Relaxed structures: Fm-3m TiN(100) on P21/c Sr2B2O5(001)

9 cells of TiN(100) on 2 of Sr2B2O5(001), with [02-1] along [1-10]; the film is strained by +4.7% and −2.4% in the plane and −0.3% along its normal. The learned potential PET-MAD placed the film on the substrate, for up to three pairs of terminations. DFT then relaxed up to 6 Å on each side of the interface, with the rest of the substrate held and the rest of the film rigid, and the same atoms of each slab alone.

The interface (32 B, 54 N, 80 O, 32 Sr and 54 Ti atoms), relaxed in r2SCAN+rVV10:
252
Lattice="5.3353 7.7226 0 -5.3353 7.7226 0 0 0 48" pbc="T T F"
O -0.68 6.994 6.842
O 4.655 6.994 6.842
O 1.507 3.147 7.125
Sr -2.236 9.078 7.105
Sr 3.099 9.078 7.105
O 1.507 10.869 7.125
O -0.9 3.324 7.3
O -0.899 11.046 7.3
Sr -2.421 5.225 7.357
Sr 2.914 5.225 7.357
B 0.358 3.571 7.689
B 0.358 11.294 7.689
B 0.14 7.442 7.812
B 0.14 15.165 7.812
O -3.84 7.328 7.933
O 1.495 7.328 7.933
O 0.604 4.434 8.841
O -0.61 8.187 8.819
O 4.725 8.187 8.819
O 0.604 12.157 8.841
O -1.557 5.241 9.674
O -1.557 12.964 9.674
B -0.204 5.141 9.792
B -0.204 12.864 9.792
B -0.39 1.266 9.963
B -0.39 8.989 9.963
Sr -2.927 7.31 10.386
Sr 2.409 7.31 10.386
O 0.816 1.459 10.533
O 0.816 9.182 10.533
O -1.542 9.448 10.525
O 3.793 9.448 10.525
Sr 2.191 3.531 10.727
Sr 2.191 11.253 10.727
O 0.537 5.647 10.819
O 0.537 13.37 10.819
O -2.16 7.284 12.743
O 3.176 7.283 12.743
Sr -0.482 1.72 12.835
Sr -0.482 9.443 12.835
O -1.849 3.795 12.99
O -1.849 11.518 12.99
O 1.132 3.505 13.067
O 1.132 11.227 13.067
Sr -0.241 5.646 13.171
Sr -0.241 13.368 13.171
B 2.296 3.959 13.607
B 2.296 11.681 13.607
B -2.916 7.825 13.739
B 2.42 7.825 13.739
O -4.263 7.733 13.877
O 1.073 7.733 13.877
O -2.116 8.59 14.662
O 3.22 8.59 14.662
O -3.22 4.722 14.793
O 2.116 4.722 14.793
O -1.073 5.579 15.578
O -1.073 13.302 15.578
B -2.42 5.487 15.715
B 2.916 5.487 15.715
B -2.296 9.354 15.848
B 3.039 9.354 15.848
Sr -5.094 7.666 16.284
Sr 0.241 7.666 16.284
O -1.132 2.085 16.387
O -1.132 9.807 16.387
O -3.486 9.517 16.465
O 1.849 9.517 16.465
Sr 0.482 3.87 16.619
Sr 0.482 11.592 16.619
O -3.176 6.029 16.711
O 2.16 6.029 16.711
O -0.508 7.639 18.645
O 4.827 7.639 18.645
Sr -2.186 9.798 18.736
Sr 3.149 9.798 18.736
O -0.819 4.151 18.891
O -0.819 11.873 18.891
O 1.536 3.86 18.968
O 1.536 11.583 18.968
Sr -2.426 6.001 19.072
Sr 2.909 6.001 19.072
B 0.372 4.314 19.508
B 0.371 12.037 19.508
B 0.248 0.458 19.64
B 0.248 8.18 19.64
O -3.74 8.088 19.778
O 1.595 8.088 19.778
O -0.552 1.223 20.563
O -0.552 8.945 20.563
O 0.552 5.078 20.694
O 0.552 12.8 20.694
O -1.595 5.935 21.479
O 3.74 5.935 21.479
B -0.248 5.843 21.617
B -0.248 13.565 21.617
B -0.371 1.986 21.749
B -0.371 9.709 21.749
Sr -2.909 8.022 22.185
Sr 2.426 8.022 22.185
O -1.536 2.441 22.289
O -1.536 10.163 22.289
O 0.819 2.15 22.366
O 0.819 9.872 22.366
Sr 2.186 4.225 22.521
Sr 2.186 11.948 22.521
O 0.508 6.384 22.612
O 0.508 14.107 22.612
O 3.359 8.096 24.511
O -1.909 4.47 24.644
Sr -0.512 2.412 24.742
Sr -0.443 10.112 24.66
O -2.121 8.275 24.769
O -1.979 12.2 24.775
Sr -0.349 13.991 24.805
Sr -0.459 6.357 24.885
O 1.1 11.964 24.994
O 1.062 8.143 25.192
O 1.047 4.35 25.275
B 2.342 8.547 25.282
B -2.998 4.581 25.443
O -4.414 8.187 25.44
B 2.298 4.809 25.541
B -3.137 8.603 25.602
O 2.586 9.591 26.214
O -2.937 5.135 26.741
O 2.373 5.705 26.691
O -3.027 9.471 26.753
O -0.677 9.708 27.149
O -0.608 13.584 27.191
O -0.769 6.031 27.365
O -0.833 2.339 27.507
B 3.468 6.257 27.456
B 3.162 9.893 27.497
B -1.945 10.026 27.492
B -2.107 5.971 27.578
Sr 0.885 7.945 27.843
Sr 0.768 4.046 27.883
Sr -4.873 7.924 27.966
Sr 0.515 11.658 27.987
O 3.211 7.271 28.315
O -2.279 10.953 28.43
O -2.831 6.658 28.494
O 2.231 10.043 28.478
N 0.883 3.732 30.537
N 3.284 5.426 30.623
N -0.849 6.295 30.609
Ti -2.871 6.688 30.581
Ti 3.53 7.527 30.639
N 1.47 7.996 30.566
N -2.644 8.883 30.608
Ti 1.899 10.1 30.638
N -0.247 10.598 30.553
Ti -2.311 11.01 30.576
N 2.095 12.299 30.585
N 0.303 14.896 30.553
N 3.911 9.715 30.661
Ti 0.595 1.614 30.818
Ti -1.186 4.176 30.794
Ti 1.191 5.86 30.813
Ti -0.605 8.475 30.794
Ti 0.004 12.795 30.819
N 0.613 1.577 32.747
Ti 0.935 3.709 32.745
N -1.161 4.148 32.736
N 1.201 5.868 32.742
N -2.944 6.722 32.692
N 3.581 7.566 32.696
Ti 1.516 8.037 32.74
N -0.569 8.45 32.733
Ti -2.649 8.874 32.742
N 1.804 10.157 32.703
Ti -0.266 10.594 32.721
N -2.337 11.011 32.686
Ti 2.085 12.286 32.739
N 0.023 12.74 32.746
Ti 0.334 14.887 32.728
Ti 3.284 5.425 32.755
Ti -0.895 6.312 32.761
Ti 3.857 9.699 32.76
Ti 0.619 1.571 34.813
Ti -1.166 4.157 34.81
Ti 1.21 5.86 34.812
Ti -2.937 6.722 34.816
Ti 3.574 7.573 34.81
Ti -0.575 8.44 34.807
Ti 1.806 10.149 34.806
N -0.272 10.582 34.847
Ti -2.349 11.015 34.815
Ti 0.026 12.73 34.806
N 0.319 14.875 34.849
N 0.914 3.715 34.854
N 3.283 5.431 34.856
N -0.868 6.298 34.86
N 1.504 8.008 34.852
N -2.643 8.869 34.851
N 3.876 9.723 34.859
N 2.1 12.3 34.852
N 0.617 1.573 36.921
Ti 0.911 3.719 36.946
N -1.162 4.147 36.921
Ti 3.283 5.435 36.946
N 1.21 5.863 36.921
Ti -0.867 6.293 36.946
N -2.94 6.721 36.921
N 3.581 7.579 36.921
Ti 1.504 8.009 36.946
N -0.569 8.437 36.921
Ti -2.646 8.867 36.946
Ti 3.875 9.725 36.946
N 1.802 10.154 36.921
Ti -0.274 10.583 36.946
N -2.347 11.012 36.921
Ti 2.097 12.299 36.946
N 0.024 12.728 36.921
Ti 0.319 14.874 36.946
Ti 0.615 1.572 39.021
N 0.912 3.717 39.039
Ti -1.164 4.146 39.021
N 3.284 5.433 39.039
Ti 1.207 5.862 39.021
N -0.866 6.291 39.039
Ti -2.942 6.72 39.021
Ti 3.579 7.578 39.021
N 1.505 8.007 39.039
Ti -0.571 8.436 39.021
N -2.645 8.865 39.039
N 3.876 9.723 39.039
Ti 1.8 10.152 39.021
N -0.273 10.581 39.039
Ti -2.349 11.01 39.021
N 2.098 12.297 39.039
Ti 0.022 12.726 39.021
N 0.32 14.871 39.039
Ti 0.912 3.716 41.008
Ti 3.284 5.432 41.008
Ti -0.866 6.29 41.008
Ti 1.505 8.006 41.008
Ti -2.645 8.864 41.008
Ti 3.876 9.722 41.008
Ti -0.273 10.58 41.008
Ti 2.098 12.296 41.008
Ti 0.319 14.87 41.008
N 0.617 1.573 41.175
N -1.161 4.147 41.175
N 1.21 5.863 41.175
N -2.94 6.721 41.175
N 3.581 7.579 41.175
N -0.569 8.437 41.175
N 1.803 10.153 41.175
N -2.347 11.011 41.175
N 0.024 12.728 41.175

The strained slab of Fm-3m TiN(100) alone (54 N and 54 Ti atoms), relaxed in r2SCAN+rVV10:
108
Lattice="5.3353 7.7226 0 -5.3353 7.7226 0 0 0 24" pbc="T T F"
N 0.914 3.708 6.706
N 3.285 5.424 6.706
N -0.865 6.282 6.706
N 1.507 7.998 6.706
N -2.643 8.856 6.706
N 3.878 9.714 6.705
N -0.272 10.572 6.705
N 2.099 12.289 6.706
N 0.321 14.863 6.706
Ti 0.617 1.563 6.868
Ti -1.161 4.136 6.868
Ti 1.21 5.853 6.868
Ti -2.939 6.711 6.868
Ti 3.581 7.569 6.868
Ti -0.568 8.427 6.869
Ti 1.803 10.142 6.868
Ti -2.347 11.001 6.868
Ti 0.024 12.717 6.868
N 0.618 1.563 8.835
N -1.161 4.137 8.836
N 1.21 5.853 8.835
N -2.939 6.711 8.835
N 3.582 7.569 8.835
N -0.568 8.427 8.835
N 1.803 10.143 8.835
N -2.347 11.001 8.835
N 0.025 12.717 8.835
Ti 0.914 3.709 8.872
Ti 3.285 5.424 8.872
Ti -0.865 6.282 8.872
Ti 1.507 7.998 8.872
Ti -2.643 8.856 8.872
Ti 3.878 9.715 8.872
Ti -0.271 10.573 8.872
Ti 2.1 12.289 8.872
Ti 0.321 14.862 8.872
Ti 0.618 1.563 10.929
Ti -1.161 4.137 10.929
Ti 1.211 5.854 10.929
Ti -2.939 6.712 10.929
Ti 3.582 7.57 10.929
Ti -0.568 8.428 10.929
Ti 1.803 10.143 10.929
Ti -2.346 11.001 10.929
Ti 0.025 12.718 10.929
N 0.915 3.708 10.976
N 3.286 5.424 10.976
N -0.864 6.282 10.976
N 1.507 7.998 10.976
N -2.642 8.857 10.976
N 3.878 9.715 10.976
N -0.271 10.572 10.976
N 2.1 12.289 10.976
N 0.322 14.863 10.976
N 0.619 1.563 13.039
N -1.159 4.137 13.039
N 1.212 5.854 13.039
N -2.938 6.712 13.039
N 3.583 7.57 13.039
N -0.566 8.428 13.039
N 1.805 10.144 13.039
N -2.345 11.002 13.039
N 0.026 12.718 13.039
Ti 0.914 3.709 13.064
Ti 3.285 5.425 13.064
Ti -0.865 6.283 13.064
Ti 1.506 7.999 13.064
Ti -2.643 8.857 13.064
Ti 3.878 9.716 13.064
Ti -0.272 10.574 13.064
Ti 2.099 12.29 13.064
Ti 0.321 14.864 13.064
Ti 0.617 1.562 15.139
Ti -1.162 4.136 15.139
Ti 1.21 5.852 15.139
Ti -2.94 6.71 15.139
Ti 3.581 7.568 15.139
Ti -0.569 8.427 15.139
Ti 1.803 10.143 15.139
Ti -2.347 11.001 15.139
Ti 0.024 12.717 15.139
N 0.915 3.707 15.158
N 3.286 5.423 15.158
N -0.864 6.281 15.158
N 1.508 7.997 15.158
N -2.642 8.855 15.158
N 3.879 9.713 15.158
N -0.271 10.571 15.158
N 2.1 12.287 15.158
N 0.322 14.862 15.158
Ti 0.915 3.706 17.127
Ti 3.286 5.422 17.127
Ti -0.864 6.28 17.127
Ti 1.507 7.996 17.127
Ti -2.642 8.854 17.127
Ti 3.879 9.712 17.127
Ti -0.271 10.57 17.127
Ti 2.1 12.287 17.127
Ti 0.322 14.861 17.127
N 0.619 1.563 17.294
N -1.159 4.137 17.294
N 1.212 5.853 17.294
N -2.938 6.712 17.294
N 3.583 7.569 17.294
N -0.566 8.428 17.294
N 1.805 10.144 17.294
N -2.345 11.002 17.294
N 0.027 12.718 17.294
